Relaxed crystal structures

SrMo6Te6 (P-6), relaxed in r2SCAN+rVV10:
{"group": "P-6", "cell": {"a": 9.264, "c": 4.586}, "sites": [["Sr", "1a", 0, 0, 0], ["Mo", "3j", 0.1929, 0.4871, 0], ["Mo", "3k", 0.1528, 0.629, 0.5], ["Te", "3j", 0.417, 0.3648, 0], ["Te", "3k", 0.0261, 0.283, 0.5]]}

La4SnTe3 (I4/mmm), relaxed in r2SCAN+rVV10:
{"group": "I4/mmm", "cell": {"a": 6.491, "c": 12.998}, "sites": [["La", "4c", 0, 0.5, 0], ["La", "4e", 0, 0, 0.2458], ["Sn", "2a", 0, 0, 0], ["Te", "2b", 0, 0, 0.5], ["Te", "4d", 0, 0.5, 0.25]]}

Tl2CeAg2Te4 (C2/m), relaxed in r2SCAN+rVV10:
{"group": "C2/m", "cell": {"a": 15.523, "b": 4.468, "c": 9.984, "beta": 128.14}, "sites": [["Tl", "4i", 0.3704, 0, 0.3001], ["Ag", "4i", 0.31, 0, 0.6252], ["Ce", "2a", 0, 0, 0], ["Te", "4i", 0.0743, 0, 0.3677], ["Te", "4i", 0.3383, 0, 0.9319]]}

Tl2LaAg2Te4 (C2/m), relaxed in r2SCAN+rVV10:
{"group": "C2/m", "cell": {"a": 15.972, "b": 4.392, "c": 10.212, "beta": 128.71}, "sites": [["Tl", "4i", 0.3713, 0, 0.2877], ["Ag", "4i", 0.3116, 0, 0.6267], ["La", "2a", 0, 0, 0], ["Te", "4i", 0.0819, 0, 0.383], ["Te", "4i", 0.328, 0, 0.9194]]}
